Relaxed structures: amorphous Ge25Sb5Te53S17

A learned potential made each cell by melting and quenching, and DFT then relaxed it at 0 K.

A cell of the glass, with its volume free (Ge25S17Sb4Te52), relaxed in r2SCAN+rVV10:
98
Lattice="14.8238 0 0 0 14.8238 0 0 0 14.8238" pbc="T T T"
Ge 12.83 12.639 0.079
Te 10.425 1.205 0.642
Ge 8.153 8.903 0.707
Te 1.823 12.836 0.932
S 12.302 6.434 0.963
Te 13.492 10.427 1.219
Te 14.599 3.46 1.308
Te 5.813 9.872 1.54
Te 7.567 13.796 1.712
Ge 2.442 3.321 1.845
Ge 11.59 13.949 1.782
Sb 10.08 6.186 2.061
Te 3.518 0.984 2.245
S 9.734 8.665 2.208
Ge 13.934 5.893 2.344
Sb 4.936 5.973 2.43
Te 0.895 7.811 2.417
Te 6.973 4.034 2.557
S 10.646 12.138 2.726
Te 10.631 2.979 2.836
Ge 6.758 11.723 3.144
Ge 13.076 2.406 3.266
Te 3.093 10.293 3.387
Te 13.317 14.692 3.617
Te 1.052 12.119 3.791
Ge 6.756 0.055 4.038
Te 2.924 4.654 4.017
Te 6.001 7.7 4.39
Te 4.861 12.987 4.443
S 12.873 9.461 4.551
Ge 13.112 5.52 4.655
Te 6.381 2.574 4.829
Te 10.616 6.154 4.844
Ge 0.026 8.41 4.833
Ge 9.949 12.617 4.807
Te 8.277 10.67 5.041
Te 9.109 0.19 5.18
S 13.509 3.378 5.236
Te 2.161 1.62 5.532
Te 7.04 5.835 6.138
S 14.419 6.611 6.124
Te 1.573 10.151 6.133
Te 11.819 12.559 6.584
Ge 12.463 10.086 6.655
Te 0.81 14.329 6.888
Te 4.745 4.701 7.348
Te 5.43 0.582 7.411
Te 0.987 3.507 7.413
S 10.842 8.7 7.384
Sb 6.084 12.587 7.732
S 12.229 1.132 7.883
Te 8.85 3.201 7.938
Te 14.492 10.425 8.241
S 12.374 4.659 8.267
Ge 14.425 1.298 8.37
Te 6.335 8.599 8.465
Te 3.403 11.945 8.606
Ge 7.562 1.118 8.858
Ge 11.218 2.854 8.949
Te 9.06 13.789 8.871
Ge 4.799 6.564 9.145
Te 2.537 3.727 9.581
Te 2.542 7.775 9.595
Ge 11.269 8.514 9.567
Ge 4.27 9.728 9.682
S 13.346 7.693 9.898
Ge 12.193 5.81 10.181
S 10.12 6.723 10.279
S 10.634 10.49 10.365
Te 7.147 12.493 10.379
Te 0.095 1.277 10.898
Te 6 1.511 10.89
Te 5.856 5.542 11.291
Ge 11.353 2.853 11.449
Te 12.346 0.484 11.827
Sb 7.234 7.946 11.771
S 12.774 4.56 11.913
Te 5.329 10.108 12.125
Te 3.286 12.954 12.213
S 0.078 10.812 12.394
Ge 10.876 10.386 12.616
Ge 7.786 1.53 12.747
Te 9.276 3.707 12.732
S 11.966 12.324 12.839
Te 9.408 14.362 12.887
S 11.944 8.52 13.086
Te 2.897 1.817 13.155
Te 3.034 8.697 13.521
Ge 1.956 11.129 13.582
Te 0.535 7.14 13.834
Ge 13.959 9.286 13.769
Te 8.59 10.782 13.787
Te 5.344 13.2 14.233
Te 14.798 14.306 14.338
Te 3.257 4.296 14.36
Te 7.314 6.723 14.416
S 6.647 2.081 14.649
Ge 4.762 0.849 14.709

A cell of the glass, with its volume free (Ge25S17Sb6Te54), relaxed in r2SCAN+rVV10:
102
Lattice="14.9439 0 0 0 14.9439 0 0 0 14.9439" pbc="T T T"
Ge 3.928 14.579 0.083
Te 11.782 3.379 0.346
Ge 2.3 12.698 0.408
Ge 0.108 5.571 0.665
Ge 7.898 11.725 0.711
Ge 0.072 13.702 0.664
Te 5.666 10.34 0.962
Ge 2.872 9.12 1.076
Te 0.374 8.126 1.515
Ge 6.879 0.528 1.697
Te 9.938 10.563 1.99
S 4.647 0.467 2.08
S 7.526 13.36 2.237
Te 10.481 14.266 2.188
Te 1.566 3.95 2.25
Te 11.848 5.385 2.258
Te 8.701 8.053 2.259
Te 12.794 0.778 2.555
Sb 3.705 5.622 2.613
Te 7.347 5.026 2.699
Te 2.327 11.701 2.852
Te 14.678 13.778 3.225
Ge 9.724 4.65 3.562
Te 6.022 10.196 3.706
Ge 7.946 1.466 3.803
S 9.971 2.438 3.871
Te 2.462 7.85 3.896
Sb 4.647 12.619 4.295
Te 12.46 11.459 4.479
Te 13.366 3.304 4.951
S 8.398 14.551 4.99
Te 12.941 7.573 5.111
Te 6.388 3.174 5.164
Te 9.914 10.357 5.181
Te 14.826 5.583 5.488
Te 6.767 7.055 5.716
Te 10.09 5.868 5.879
Te 1.736 0.784 6.26
Te 4.038 7.15 6.258
S 3.312 12.09 6.339
Te 2.574 3.393 6.516
S 6.572 10.772 6.731
Te 13.818 12.348 6.707
Ge 14.263 1.666 6.774
Ge 8.434 4.078 6.866
Te 12.433 14.781 6.981
Ge 8.114 0.289 7.109
Te 5.64 1.118 7.072
Te 0.863 9.332 7.221
Ge 7.456 8.822 7.58
Sb 13.089 8.743 7.776
Te 9.768 2.127 7.909
Te 9.967 9.432 7.947
Sb 4.416 10.506 7.856
Te 8.669 13.066 8.388
S 7.093 4.974 8.465
S 14.382 2.613 8.842
Ge 1.48 3.516 8.898
Te 12.622 6.296 9.124
Te 0.893 13.307 9.218
S 1.564 5.719 9.367
Ge 4.664 3.345 9.696
Ge 4.73 7.126 9.725
S 6.575 8.691 9.665
Sb 1.428 10.559 9.744
Te 3.599 14.418 9.893
Te 5.102 12.113 10.226
Te 6.179 1.137 10.545
S 2.611 2.481 10.516
Te 11.902 12.399 10.482
Te 9.895 14.439 10.494
Ge 7.811 4.895 10.589
Ge 14.654 5.963 10.639
S 9.346 6.588 10.818
Te 13.856 9.91 10.885
S 3.498 8.45 11.199
Te 9.34 3.064 11.555
Sb 8.984 9.031 11.598
Te 5.515 5.175 11.743
Te 14.159 3.863 12.131
Te 0.774 14.557 12.089
Ge 4.725 10.067 12.265
Ge 13.264 13.687 12.287
Te 0.2 7.81 12.437
Ge 10.414 5.293 12.681
Te 11.668 0.699 13.079
Ge 5.822 0.855 13.105
S 7.368 8.701 13.408
Te 8.809 12.62 13.363
Te 11.091 8.649 13.495
Te 1.862 5.387 13.566
Te 2.324 10.701 13.635
S 3.734 1.475 13.734
S 5.568 13.65 13.802
Ge 12.831 5.472 13.888
S 8.74 5.49 14.25
Te 0.246 1.063 14.526
Te 13.084 12.138 14.482
Te 7.756 1.859 14.57
Ge 10.829 13.696 14.622
Ge 8.974 7.644 14.655
Te 3.965 6.786 14.908

A cell of the glass, with its volume free (Ge25S17Sb4Te52), relaxed in r2SCAN+rVV10:
98
Lattice="14.6901 0 0 0 14.6901 0 0 0 14.6901" pbc="T T T"
Te 5.356 8.139 0.138
Te 10.005 11.612 0.11
S 9.566 4.007 0.667
S 1.172 5.322 0.904
Te 4.822 5.539 0.905
Ge 12.33 0.401 0.989
Ge 7.815 8.405 1.073
Ge 14.011 6.531 1.273
Te 4.345 1.84 1.421
Te 1.649 2.026 1.632
Te 7.841 0.502 1.679
Te 0.184 9.032 1.687
Ge 8.255 10.736 1.83
Te 5.958 12.006 1.846
S 13.179 2.273 1.878
Ge 0.906 14.219 2.081
S 2.469 12.62 2.319
Ge 2.716 5.882 2.491
Te 11.355 13.69 2.915
Te 12.196 5.664 2.954
Te 12.342 9.972 3.034
Te 7.814 6.769 3.066
Ge 1.749 7.934 3.541
Te 5.368 2.984 3.868
Te 3.883 9.356 3.854
Te 9.618 10.803 4.096
Ge 12.735 1.828 4.169
Te 9.471 4.171 4.338
Te 14.093 14.04 4.282
Te 3.054 4.253 4.541
Ge 12.527 7.742 4.488
Ge 3.086 12.975 4.494
Te 5.735 13.049 4.481
S 14.609 3.081 4.919
Ge 8.686 8.451 4.874
Te 1.972 0.424 5.333
Te 8.582 0.41 5.578
Ge 5.255 7.499 5.585
Te 0.211 7.522 5.653
Te 7.204 4.837 5.971
Te 2.446 10.883 5.982
S 6.961 9.053 6.098
Te 10.694 7.695 6.36
Te 10.186 2.486 6.481
Ge 14.014 3.169 7.027
Te 11.729 12.406 7.028
Te 5.006 0.265 7.258
S 12.321 4.619 7.269
S 4.171 8.239 7.592
Ge 9.607 13.765 7.565
S 13.484 1.08 7.682
Te 7.806 11.969 7.91
Te 0.756 12.242 7.913
Te 4.577 4.499 8.109
Te 8.636 4.239 8.28
S 0.885 4 8.369
Ge 5.231 6.881 8.976
Sb 13.781 5.618 9.084
Te 7.829 7.084 9.215
Te 3.095 0.923 9.281
Te 9.792 0.994 9.392
Sb 6.38 13.814 9.44
Te 1.238 9.472 9.597
Ge 2.414 13.158 9.623
Ge 12.429 1.338 9.658
Sb 12.405 11.472 9.651
Te 4.574 11.564 9.814
Te 11.662 7.971 10.065
Te 5.641 3.311 10.363
Ge 12.806 3.662 10.772
Te 10.021 10.509 10.832
S 4.622 7.256 11.113
Te 12.95 13.928 11.07
Te 1.17 7.169 11.317
S 9.081 12.853 11.302
Te 10.251 4.129 11.385
S 1.592 12.994 11.71
Ge 13.456 7.99 11.924
Ge 1.125 10.788 11.853
Sb 6.93 7.508 12.02
Te 1.713 1.595 12.05
Te 3.573 3.736 12.109
Ge 4.655 11.781 12.526
Te 14.415 3.424 12.844
S 7.84 1.637 12.875
S 7.133 5.22 12.978
Te 13.494 10.403 12.996
S 6.604 10.801 13.089
Ge 8.151 12.481 13.242
Te 4.494 14.26 13.338
Ge 9.292 5.321 13.562
Te 2.931 10.125 13.564
Te 12.747 6.161 13.692
S 11.06 0.869 13.894
Ge 7.002 14.532 13.991
Te 9.833 7.841 14.157
Ge 9.213 1.908 14.641
Te 14.254 13.684 14.593

A cell of the glass, with its volume free (Ge25S17Sb6Te54), relaxed in r2SCAN+rVV10:
102
Lattice="15.0588 0 0 0 15.0588 0 0 0 15.0588" pbc="T T T"
Ge 3.656 3.445 0.038
Te 3.316 0.02 0.204
S 4.963 8.596 0.226
S 9.711 5.236 0.425
Ge 6.089 11.684 0.638
Sb 7.79 6.788 0.731
Te 1.02 8.674 0.693
S 3.438 5.543 0.815
Te 5.89 2.38 0.959
S 1.931 2.457 1.232
Te 13.068 3.353 1.155
Ge 3.377 9.163 1.7
Te 3.481 11.788 1.654
Te 9.461 11.833 1.925
Te 7.265 13.473 2.226
Te 12.255 0.992 2.357
Te 15.004 10.168 2.719
Te 6.913 5.397 3
Te 0.014 6.034 3.115
Te 0.334 0.615 3.379
Te 4.814 14.909 4.072
Te 11.233 4.656 4.199
Ge 0.908 8.221 4.223
Te 3.555 8.319 4.154
Te 8.473 7.25 4.286
Sb 4.335 12.118 4.365
Te 3.39 3.571 4.462
Te 6.791 9.476 4.501
Te 9.385 0.843 4.642
Te 11.627 13.057 4.594
Ge 2.557 1.086 4.703
Sb 9.391 10.984 4.679
Ge 12.002 2.032 5.021
Ge 13.529 5.503 5.096
S 2.095 12.369 5.299
Te 7.473 2.59 5.667
S 7.953 12.596 5.844
Te 14.421 14.653 5.79
Te 14.687 3.438 6.125
S 0.494 8.532 6.403
S 5.498 5.675 6.543
Ge 9.292 14.188 6.725
Sb 9.408 4.922 6.823
Ge 13.712 7.309 6.825
Te 11.788 9.049 6.815
Ge 6.232 0.477 6.944
Ge 3.892 4.107 6.976
S 11.368 13.427 7.011
Ge 3.143 13.465 7.073
Te 1.632 0.759 7.202
Te 5.377 11.587 8.149
Te 1.772 5.152 8.22
Te 10.959 2.865 8.254
Te 10.311 7.299 8.309
Te 4.53 1.997 8.406
Ge 13.414 3.663 8.406
S 6.98 8.279 8.523
Ge 6.346 6.091 8.552
Te 8.236 0.043 8.876
S 3.357 8.566 8.865
Te 1.609 12.037 8.912
S 8.079 4.861 9.05
Te 14.275 13.464 9.047
Te 13.829 6.165 9.207
Ge 5.293 9.415 9.559
S 14.625 2.517 9.891
Ge 3.146 6.61 9.968
Te 9.267 10.802 10.018
Ge 12.132 11.647 10.056
Te 5.523 13.57 10.083
S 5.107 5.582 10.319
Te 11.392 0.295 10.499
Ge 14.111 0.537 10.945
Ge 3.071 12.974 10.939
Te 13.37 9.474 11.036
Sb 8.375 8.287 11.079
Te 11.075 5.204 11.633
S 2.117 14.912 11.551
Te 6.183 1.693 11.703
Te 8.842 3.406 11.884
Te 5.969 9.541 12.046
Te 9.047 12.47 12.252
Te 2.393 7.407 12.4
Te 11.793 13.085 12.505
Te 3.089 3.253 12.577
S 2.939 11.437 12.572
Sb 10.815 1.803 12.968
Te 0.67 4.482 13.263
Ge 12.429 9.301 13.419
Te 6.54 5.662 13.473
Te 0.681 11.88 13.49
Ge 1.389 14.391 13.638
Te 9.758 8.83 13.69
Ge 10.801 6.358 13.909
Te 5.252 13.636 13.854
Ge 6.724 0.818 14.035
Ge 4.281 6.726 14.16
S 14.612 0.419 14.322
Te 9.199 0.089 14.586
Te 13.172 7.125 14.68
Ge 0.1 2.551 14.889
Te 12.672 11.423 14.858

A cell of the glass, with its volume free (Ge25S17Sb4Te52), relaxed in r2SCAN+rVV10:
98
Lattice="14.6954 0 0 0 14.6954 0 0 0 14.6954" pbc="T T T"
Ge 11.342 6.231 0.531
Te 14.089 3.31 0.849
Te 2.845 5.439 0.93
Te 12.896 8.365 0.973
Te 8.81 6.558 1.107
Ge 5.343 8.616 1.381
Te 3.425 14.014 1.413
Te 10.887 10.155 1.5
Te 9.225 2.127 1.598
Te 2.889 9.594 1.649
S 6.789 10.347 1.594
Te 6.73 0.684 1.765
Ge 2.707 1.838 2.007
Te 11.824 4.225 2.2
Te 5.261 2.989 2.252
S 11.116 14.006 2.973
Te 5.83 6.764 3.168
Sb 9.154 12.6 3.311
Te 14.611 0.482 3.448
Te 14.043 11.33 3.797
Te 3.462 12.644 3.828
S 0.612 4.044 3.984
Ge 9.696 5.852 4.035
Ge 1.416 8.627 3.983
Ge 8.933 2.252 4.199
Ge 12.087 12.817 4.597
Ge 1.031 13.149 4.649
S 2.663 6.713 4.712
S 9.363 7.997 4.816
Te 6.421 10.604 4.87
Te 7.614 14.668 4.875
Te 13.517 7.441 4.967
Ge 7.154 8.09 5.046
S 10.948 2.142 5.109
Ge 0.922 2.146 5.175
Te 7.714 4.364 5.237
S 10.356 11.475 5.173
Ge 0.764 5.75 5.427
Te 3.48 1.974 5.525
S 2.092 10.043 5.62
Te 11.827 5.28 5.817
Ge 3.657 8.483 6.405
S 12.653 13.948 6.441
S 1.16 13.522 6.834
Sb 3.571 14.306 7.057
Te 5.204 11.093 7.32
Ge 10.903 1.647 7.373
Te 14.293 2.443 7.412
Te 6.599 7.028 7.392
Te 8.932 14.398 7.548
S 6.056 0.995 7.659
Te 1.215 4.724 7.9
Sb 11.153 12.557 7.883
Te 8.812 3.508 8.141
Te 10.569 5.816 8.29
S 2.384 7.608 8.283
Ge 6.685 9.343 8.61
Sb 0.727 9.375 8.59
Te 13.012 7.825 9.163
Te 9.028 10.155 9.235
Te 2.684 0.982 9.544
Ge 5.273 1.511 9.614
Te 5.582 4.119 9.695
Te 12.469 3.638 9.944
Ge 14.16 5.648 9.961
S 3.829 12.117 10.057
Te 14.335 12.935 10.094
Te 11.851 14.092 10.202
Te 7.704 12.509 10.398
S 5.514 9.061 10.514
Te 9.207 2.422 10.748
Ge 5.557 11.208 11.111
Te 8.144 6.587 11.236
Te 3.136 5.105 11.275
Te 1.367 9.477 11.329
Te 14.227 2.159 11.548
Ge 7.366 4.122 11.609
Ge 3.409 13.87 11.599
Te 6.058 0.178 11.71
Ge 14.187 11.121 11.994
Te 11.723 10.251 12.074
Te 0.524 5.613 12.423
Te 11.512 5.262 12.811
S 8.425 9.617 12.976
S 5.178 11.454 13.327
Ge 12.613 2.934 13.455
Te 10.692 1.183 13.567
Ge 3.769 4.029 13.577
Ge 7.721 7.573 13.627
Te 2.439 1.808 13.926
Te 6.35 3.67 13.999
S 5.494 7.724 14.017
Ge 11.181 11.768 14.148
Ge 7.222 11.032 14.186
Te 1.679 7.665 14.422
Te 0.295 11.74 14.367
Te 8.854 13.084 14.366
Te 12.957 13.708 14.351

A cell of the glass, with its volume free (Ge25S17Sb6Te54), relaxed in r2SCAN+rVV10:
102
Lattice="14.8523 0 0 0 14.8523 0 0 0 14.8523" pbc="T T T"
Sb 0.799 7.056 0.14
Te 10.408 8.42 0.262
Te 14.162 10.622 0.456
Ge 13.718 3.392 0.709
Ge 4.622 2.86 1.038
Te 10.017 11.267 0.982
Te 11.454 2.106 1.089
Te 2.156 12.552 1.283
Te 8.138 5.126 1.52
Ge 3.183 10.251 1.527
Te 13.364 5.934 1.634
Te 9.463 14.146 1.614
Te 6.899 8.862 1.712
Te 6.717 1.435 1.791
Ge 4.641 13.921 1.793
Te 0.718 2.194 2.163
Te 5.082 6.372 2.25
Te 13.926 14.806 2.527
Te 1.587 8.655 2.894
Ge 5.18 10.392 2.96
Te 3.634 3.947 3.16
S 5.829 12.458 3.435
Ge 10.544 11.066 3.533
Te 9.451 6.451 3.611
Ge 3.69 7.67 4.08
Te 12.436 9.354 4.073
Te 11.113 13.467 4.349
Te 14.203 5.367 4.378
Te 12.165 3.356 4.485
Te 9.203 2.193 4.875
Te 3.74 14.309 4.885
Te 6.369 0.95 4.957
S 4.761 9.414 4.978
Ge 14.84 14.287 4.99
Te 8.352 10.586 5.087
Te 1.002 11.852 5.127
Ge 8.661 4.655 5.307
Te 1.763 1.326 5.573
S 6.461 4.929 5.598
Te 2.473 6.084 5.736
Ge 13.603 10.776 5.974
Ge 5.995 2.968 6.579
Ge 12.209 12.717 6.578
Te 9.572 8.633 6.709
Sb 8.548 13.007 6.742
S 13.502 14.545 6.791
Ge 11.972 3.651 7.074
S 3.922 3.269 7.337
Te 14.541 4.194 7.335
Te 10.119 5.546 7.562
S 13.529 9.165 7.591
Te 6.28 11.57 7.757
Te 7.209 7.778 7.947
Ge 2.415 7.204 8.072
Te 10.844 1.603 8.242
Te 2.341 9.851 8.205
S 7.324 2.639 8.315
Te 10.574 12.118 8.484
S 5.076 14.797 8.644
Te 1.384 0.783 8.677
Ge 3.783 1.737 9.012
S 4.38 6.836 9.043
Ge 14.798 9.956 9.271
Sb 3.352 13.097 9.324
Te 0.679 5.794 9.486
S 14.279 12.114 9.697
Sb 6.441 4.441 9.804
Te 12.63 0.691 10.12
Ge 6.753 12.116 10.238
Ge 9.895 5.188 10.256
Ge 7.851 8.251 10.488
Te 7.741 14.541 10.471
Ge 4.085 8.597 10.607
S 11.934 4.52 10.742
S 9.899 7.34 10.878
S 4.72 11.936 11.124
S 8.393 3.861 11.229
Te 4.359 3.012 11.269
Te 8.584 10.628 11.329
Te 2.001 14.492 11.364
S 2.137 7.458 11.521
Ge 0.355 8.781 11.499
S 12.026 10.473 11.895
Ge 13.637 12.059 11.909
Sb 11.681 2.428 12.125
Te 6.144 7.171 12.146
Te 9.905 13.876 12.111
Sb 4.953 0.254 12.7
Te 13.502 7.174 12.665
Te 14.311 3.28 13.026
Te 0.934 10.95 13.062
Te 13.21 14.159 13.236
Ge 12.426 9.29 13.812
Te 7.339 1.685 13.852
Ge 5.976 9.637 14.004
Te 5.687 4.491 14.19
Ge 8.291 14.087 14.189
Te 2.011 4.782 14.332
S 3.698 9.249 14.441
Te 6.001 12.728 14.417
Te 3.064 1.133 14.652
Te 10.22 4.271 14.674
